Relaxed structures from a DFT study of the aqueous equilibrium [TaF2(OH)3(H2O)] ⇌ [TaF2(OH)4]⁻ + H⁺

They can include metastable forms and fragments. Learned potentials proposed many of the starting structures.

A dissolved species (2 F, 5 H, 4 O and 1 Ta atoms, singlet), relaxed in B3LYP-D4 in a continuum of water:
12
pbc="F F F"
Ta -0.027 -0.56 0.111
F -1.221 -1.3 1.468
F 1.337 -0.596 1.524
O 0.223 -2.325 -0.597
O -0.354 1.397 1.237
O 1.152 0.326 -1.054
O -1.634 0.026 -0.816
H 0.83 -2.525 -1.326
H -0.856 2.101 0.793
H 0.409 1.823 1.663
H 1.766 0.899 -1.526
H -1.626 0.734 -1.478

A dissolved species (2 F, 3 H, 3 O and 1 Ta atoms, singlet), relaxed in B3LYP-D4 in a continuum of water:
9
pbc="F F F"
Ta 0.047 -0.091 0.477
F -0.793 -0.605 2.16
F 1.653 0.007 1.54
O -1.191 1.364 0.411
O -0.643 -1.726 -0.242
O 1 0.39 -1.059
H -1.173 2.004 -0.32
H -0.47 -1.969 -1.166
H 1.57 0.626 -1.801

A dissolved species (2 F, 5 H, 4 O and 1 Ta atoms, singlet), relaxed in B3LYP-D4 in a continuum of water:
12
pbc="F F F"
Ta 0.036 -0.546 -0.511
F -1.591 -1.654 -0.444
F 0.538 -1.582 -2.05
O 0.894 -1.58 0.858
O -1.021 0.843 -1.342
O -0.737 0.486 1.294
O 1.62 0.588 -0.64
H 1.139 -1.489 1.789
H -1.084 1.792 -1.165
H -0.314 0.391 2.164
H -1.126 1.375 1.246
H 1.646 1.376 -1.201

A dissolved species (2 F, 3 H, 3 O and 1 Ta atoms, singlet), relaxed in B3LYP-D4 in a continuum of water:
9
pbc="F F F"
Ta -0.414 -0.588 0.323
F 0.847 -1.086 1.72
F -1.846 -1.378 1.344
O -0.381 -1.627 -1.084
O -1.326 1.058 -0.075
O 1.459 0.415 -0.341
H -1.646 1.302 -0.958
H 1.426 0.865 -1.204
H 1.881 1.039 0.276

A dissolved species with 12 outer waters (2 F, 29 H, 16 O and 1 Ta atoms, singlet), relaxed in B3LYP-D4 in a continuum of water:
48
pbc="F F F"
Ta -1.158 -0.492 1.293
F -2.406 -1.148 2.646
F 0.248 -1.607 2.065
O -1.498 -1.793 -0.044
O -0.489 0.805 2.962
O 0.061 0.593 0.216
O -2.607 0.777 0.888
H -2.092 -1.701 -0.86
H -0.825 1.754 2.975
H 0.502 0.869 3.087
H 0.112 1.579 0.288
H -2.462 1.433 0.188
O 2.172 0.976 3.242
H 2.541 0.738 2.358
H 2.455 1.89 3.4
O 0.078 3.315 0.421
H 0.963 3.69 0.556
H -0.256 3.747 -0.381
O 0.923 -0.212 -2.287
H 0.568 0.159 -1.445
H 0.976 -1.177 -2.082
O -1.3 -0.255 -3.883
H -1.56 0.658 -4.083
H -0.47 -0.177 -3.345
O 2.91 -2.692 0.409
H 3.757 -2.899 -0.012
H 2.924 -1.712 0.552
O -3.92 2.437 2.652
H -4.584 2.941 2.158
H -3.576 1.768 2.014
O 0.805 -2.813 -1.35
H 1.561 -2.833 -0.711
H 0.018 -2.565 -0.819
O 2.752 0.04 0.715
H 3.19 0.377 -0.101
H 1.795 0.172 0.526
O -1.309 3.315 2.885
H -2.279 3.18 2.776
H -0.956 3.482 1.986
O 3.479 0.801 -1.858
H 4.146 0.236 -2.278
H 2.61 0.419 -2.133
O -2.961 -1.564 -2.185
H -2.409 -1.046 -2.83
H -3.745 -1.017 -2.023
O 0.384 -5.179 -2.695
H 0.54 -4.326 -2.221
H 0.394 -4.942 -3.634

A dissolved species with 12 outer waters (2 F, 29 H, 16 O and 1 Ta atoms, singlet), relaxed in B3LYP-D4 in a continuum of water:
48
pbc="F F F"
Ta -1.471 -1.379 0.274
F -2.951 -1.471 1.555
F -0.318 -2.155 1.668
O -1.895 -3.085 -0.502
O -0.822 0.415 1.352
O 0.039 -1.085 -0.903
O -2.611 -0.182 -0.753
H -1.21 -3.578 -1.005
H -1.026 1.307 0.936
H 0.141 0.441 1.633
H 0.396 -0.246 -1.315
H -2.249 0.47 -1.404
O 1.522 2.713 0.223
H 0.571 2.915 0.335
H 1.697 2.007 0.886
O 3.574 -0.204 -2.143
H 3.674 -0.863 -2.848
H 3.343 -0.725 -1.335
O -1.488 1.724 -2.336
H -0.535 1.515 -2.465
H -1.819 2.065 -3.18
O 0.551 -3.717 -1.757
H 0.656 -3.914 -2.7
H 0.533 -2.736 -1.689
O -3.744 3.419 1.229
H -4.181 4.167 0.795
H -4.206 2.611 0.886
O 1.147 1.096 -1.965
H 1.334 1.705 -1.204
H 2.017 0.69 -2.19
O -4.804 1.071 0.318
H -5.449 1.159 -0.4
H -4.036 0.593 -0.083
O 2.618 -1.428 0.141
H 2.775 -2.397 0.224
H 1.691 -1.378 -0.181
O 2.583 0.473 4.546
H 3.082 1.268 4.794
H 1.828 0.462 5.156
O -1.294 2.771 0.24
H -1.456 2.55 -0.704
H -2.159 3.1 0.594
O 1.775 0.528 1.918
H 2.075 0.5 2.858
H 2.206 -0.221 1.448
O 2.61 -4.202 0.06
H 3.371 -4.624 -0.366
H 1.919 -4.148 -0.641

A dissolved species (2 F, 4 H, 4 O and 1 Ta atoms, charge -1, singlet), relaxed in B3LYP-D4 in a continuum of water:
11
pbc="F F F"
Ta -0.569 0.558 0.306
F -2.248 -0.408 -0.167
F -0.869 1.403 -1.478
O -0.133 -0.943 1.537
O 0.339 -1.131 -1.203
O -1.23 1.773 1.415
O 1.293 1.258 0.255
H 1.946 0.811 -0.303
H 1.013 -1.713 -0.815
H 0.725 -0.807 -2.032
H -0.267 -0.801 2.485

A dissolved species (2 F, 2 H, 3 O and 1 Ta atoms, charge -1, singlet), relaxed in B3LYP-D4 in a continuum of water:
8
pbc="F F F"
Ta 0.347 -0.319 0.222
F 1.777 0.369 1.397
F 1.877 -0.809 -0.933
O -0.205 -1.8 1.015
O -0.682 1.195 0.996
O -0.788 -0.319 -1.383
H -0.719 0.389 -2.043
H -1.608 1.293 0.729

A dissolved species (2 F, 4 H, 4 O and 1 Ta atoms, charge -1, singlet), relaxed in B3LYP-D4 in a continuum of water:
11
pbc="F F F"
Ta -0.151 0.097 -0.388
F 0.776 0.129 -2.141
F -1.659 1.005 -1.278
O 1.412 -0.57 0.588
O -1.368 -0.069 1.153
O -0.599 -1.756 -0.969
O 0.485 1.945 0.005
H -1.124 -0.609 1.918
H -1.128 -2.312 -0.379
H 2.005 -0.008 1.106
H 1.351 2.148 0.385

A dissolved species (2 F, 4 H, 4 O and 1 Ta atoms, charge -1, singlet), relaxed in B3LYP-D4 in a continuum of water:
11
pbc="F F F"
Ta 0.119 -0.315 0.282
F -0.371 -2.044 1.101
F 1.988 -0.727 0.808
O 0.54 1.505 -0.357
O 0.718 -1.084 -1.456
O -1.751 -0.269 -0.337
O -0.201 0.543 2.036
H 0.838 1.614 -1.272
H 0.098 -1.093 -2.199
H -2.062 0.443 -0.914
H 0.085 1.426 2.307

A dissolved species (2 F, 4 H, 4 O and 1 Ta atoms, charge -1, singlet), relaxed in B3LYP-D4 in a continuum of water:
11
pbc="F F F"
Ta -0.494 0.741 0.313
F -1.781 -0.058 -0.961
F 1.151 0.944 1.395
O 0.512 1.467 -1.25
O -1.383 2.198 0.797
O 0.717 -1.309 -0.345
O -1.163 -0.538 1.689
H 1.098 0.897 -1.767
H 1.686 -1.243 -0.33
H -0.847 -1.453 1.689
H 0.503 -1.646 -1.23

A dissolved species (2 F, 4 H, 4 O and 1 Ta atoms, charge -1, singlet), relaxed in B3LYP-D4 in a continuum of water:
11
pbc="F F F"
Ta -0.211 0.046 -0.192
F 0.909 -0.224 -1.827
F -1.585 0.888 -1.353
O 1.108 -0.771 1.026
O -1.48 0.409 1.263
O -0.896 -1.756 -0.605
O 0.729 1.781 -0.072
H -1.271 0.149 2.173
H -0.553 -2.333 -1.302
H 1.746 -0.208 1.489
H 1.503 2.021 -0.6

A dissolved species (2 F, 2 H, 3 O and 1 Ta atoms, charge -1, singlet), relaxed in B3LYP-D4 in a continuum of water:
8
pbc="F F F"
Ta -0.216 -0.106 -0.244
F 1.351 1.069 -0.047
F -1.644 -1.352 0.24
O -1.199 1.253 0.811
O 1.042 -1.609 0.045
O -0.528 0.114 -1.976
H -0.802 2.102 1.05
H 1.997 -1.471 0.121

A dissolved species (2 F, 4 H, 4 O and 1 Ta atoms, charge -1, singlet), relaxed in B3LYP-D4 in a continuum of water:
11
pbc="F F F"
Ta -0.137 -0.221 0.251
F 0.946 -1.882 0.455
F -0.97 -0.778 1.947
O -1.586 -1.216 -0.671
O 1.199 0.763 1.354
O -1.2 1.427 0.056
O 0.847 0.092 -1.411
H -1.665 -1.278 -1.633
H 1.889 1.323 0.97
H -0.871 2.257 0.43
H 1.547 -0.487 -1.746

A dissolved species (2 F, 4 H, 4 O and 1 Ta atoms, charge -1, singlet), relaxed in B3LYP-D4 in a continuum of water:
11
pbc="F F F"
Ta 0.139 -0.399 -0.088
F -0.574 -1.668 -1.438
F 1.705 -1.593 0.059
O -1.502 0.635 -0.392
O 1.128 0.545 -1.535
O -0.674 -1.458 1.382
O 0.851 0.863 1.246
H -1.677 1.457 0.088
H 0.775 1.319 -1.995
H -1.571 -1.31 1.713
H 1.398 1.609 0.96

A dissolved species with 12 outer waters (2 F, 28 H, 16 O and 1 Ta atoms, charge -1, singlet), relaxed in B3LYP-D4 in a continuum of water:
47
pbc="F F F"
Ta -0.046 1.475 -1.022
F -1.921 0.971 -1.521
F -0.068 2.365 -2.796
O -0.112 0.064 0.398
O 0.32 -0.423 -2.307
O -0.407 2.902 0
O 1.925 1.604 -0.973
H 2.472 0.881 -1.339
H 1.257 -0.723 -2.34
H -0.082 -0.535 -3.212
H -0.072 0.319 1.348
O -0.84 -0.829 -4.679
H -1.604 -1.415 -4.437
H -1.241 -0.025 -5.044
O -2.883 3.159 1.23
H -2.658 3.268 2.165
H -2.01 3.073 0.78
O 2.943 2.261 1.513
H 2.614 2.044 0.608
H 2.14 2.594 1.978
O -1.887 -1.581 3.315
H -1.813 -1.906 2.385
H -1.661 -2.343 3.869
O 2.087 -1.653 0.629
H 2.613 -1.19 1.325
H 1.287 -1.088 0.521
O 0.478 3.052 2.606
H 0.124 3.079 1.686
H 0.233 2.155 2.916
O -1.572 -2.173 0.63
H -0.994 -1.376 0.477
H -1.006 -2.939 0.448
O -2.875 -2.447 -3.862
H -2.561 -3.359 -3.762
H -3.032 -2.123 -2.935
O 3.542 -0.205 2.481
H 3.324 0.721 2.188
H 3.246 -0.258 3.402
O 2.951 -0.901 -1.804
H 2.776 -1.291 -0.905
H 3.657 -1.425 -2.209
O 0.044 0.343 3.169
H 0.895 -0.087 3.345
H -0.644 -0.354 3.323
O -3.298 -1.38 -1.401
H -2.76 -1.802 -0.694
H -2.881 -0.497 -1.491

A dissolved species with 12 outer waters (2 F, 28 H, 16 O and 1 Ta atoms, charge -1, singlet), relaxed in B3LYP-D4 in a continuum of water:
47
pbc="F F F"
Ta -0.57 0.53 0.682
F -2.379 -0.425 0.591
F -1.345 1.541 -0.868
O 0.029 -0.987 1.816
O -0.174 -0.979 -1.047
O -1.016 1.684 1.976
O 1.218 1.198 0.296
H 1.904 0.75 -0.268
H 0.263 -1.811 -0.741
H 0.304 -0.667 -1.858
H -0.265 -0.946 2.746
O -3.104 -2.827 -0.49
H -3.135 -2.731 -1.454
H -2.809 -1.951 -0.16
O -0.071 2.439 -3.105
H -0.586 2.202 -2.305
H 0.526 3.17 -2.811
O 1.626 3.9 0.448
H 1.53 2.916 0.411
H 0.83 4.189 0.95
O 0.863 -3.086 0.348
H 0.587 -2.449 1.053
H 0.152 -3.771 0.308
O 3.103 0.056 -1.267
H 3.231 -0.885 -0.996
H 2.539 0.011 -2.07
O 3.419 -2.581 -0.465
H 2.512 -2.867 -0.197
H 3.657 -3.156 -1.207
O -1.298 -4.771 0.235
H -1.272 -5.426 -0.479
H -1.967 -4.101 -0.055
O -1.322 -0.035 4.269
H -2.106 -0.523 3.933
H -1.229 0.704 3.632
O 1.523 4.497 -2.195
H 2.438 4.439 -2.508
H 1.574 4.32 -1.217
O 1.131 0.044 -3.205
H 1.064 -0.355 -4.085
H 0.73 0.956 -3.273
O -0.733 4.382 1.876
H -0.882 3.407 1.98
H -0.597 4.712 2.776
O -3.445 -1.345 2.958
H -3.337 -2.308 2.962
H -3.112 -1.061 2.081

A dissolved species with 12 outer waters (2 F, 28 H, 16 O and 1 Ta atoms, charge -1, singlet), relaxed in B3LYP-D4 in a continuum of water:
47
pbc="F F F"
Ta 0.846 -0.585 -1.366
F 1.568 -0.704 -3.188
F -0.578 0.578 -2.115
O 2.291 -1.513 -0.435
O -0.224 -0.42 0.343
O -0.02 -2.301 -1.771
O 1.867 1.098 -1.038
H 0.198 -0.832 1.113
H -0.47 -2.881 -1.105
H 2.968 -0.975 0.043
H 2.645 1.082 -0.445
O 0.668 3.516 -0.539
H 1.116 2.681 -0.821
H -0.038 3.682 -1.206
O -3.158 2.629 -0.386
H -2.438 2.434 0.258
H -3.311 1.768 -0.841
O -0.904 2.098 1.208
H -0.693 1.185 0.892
H -0.333 2.677 0.642
O -2.711 -1.462 0.504
H -3.127 -1.191 1.336
H -1.822 -1.017 0.495
O -1.154 -3.806 0.219
H -0.359 -3.642 0.779
H -1.794 -3.106 0.466
O 1.283 -3.296 1.458
H 1.675 -2.666 0.807
H 1.267 -2.812 2.297
O 3.77 0.359 0.894
H 4.721 0.374 1.074
H 3.314 0.317 1.776
O -3.302 0.172 -1.703
H -3.242 -0.45 -0.944
H -2.372 0.276 -1.983
O -1.543 3.914 -2.199
H -1.812 4.842 -2.275
H -2.195 3.504 -1.574
O 0.513 2.089 3.533
H -0.058 2.112 2.721
H -0.096 1.911 4.266
O 2.374 0.129 3.198
H 1.673 0.82 3.324
H 1.894 -0.713 3.158
O 0.591 -3.864 -3.94
H 0.148 -4.708 -3.773
H 0.366 -3.305 -3.156

A dissolved species with 12 outer waters (2 F, 28 H, 16 O and 1 Ta atoms, charge -1, singlet), relaxed in B3LYP-D4 in a continuum of water:
47
pbc="F F F"
Ta -0.536 0.365 -1.677
F 0.233 -0.817 -3.051
F -1.571 1.116 -3.207
O 0.761 -0.245 -0.312
O -1.672 1.409 -0.447
O -1.677 -1.202 -1.239
O 0.705 1.886 -1.939
H -2.286 0.938 0.153
H -2.24 -1.175 -0.437
H 1.528 0.361 -0.143
H 1.517 1.966 -1.402
O -0.263 -0.784 2.15
H 0.036 -0.085 2.751
H 0.127 -0.551 1.265
O -0.788 -3.751 -1.46
H -1.121 -2.817 -1.411
H -1.364 -4.19 -2.103
O 0.99 -3.292 2.338
H 0.322 -3.885 1.918
H 0.54 -2.42 2.391
O -0.834 -4.898 1.012
H -1.734 -4.807 1.36
H -0.867 -4.492 0.108
O 1.667 2.559 2.314
H 1.424 1.844 2.922
H 0.812 2.851 1.903
O -0.569 3.412 1.024
H -0.984 2.693 0.481
H -1.283 3.75 1.584
O 2.376 -2.464 0.06
H 1.741 -1.754 -0.185
H 1.984 -2.838 0.885
O 4.411 -0.686 0.557
H 3.717 -1.386 0.439
H 4.677 -0.749 1.486
O -2.909 3.514 -3.053
H -3.413 3.52 -2.225
H -2.53 2.612 -3.103
O -2.827 -0.529 1.212
H -3.556 -0.781 1.799
H -1.991 -0.656 1.722
O 2.802 1.508 0.039
H 2.498 1.885 0.901
H 3.463 0.809 0.26
O -0.246 4.443 -2.572
H 0.128 3.563 -2.344
H -1.195 4.252 -2.726
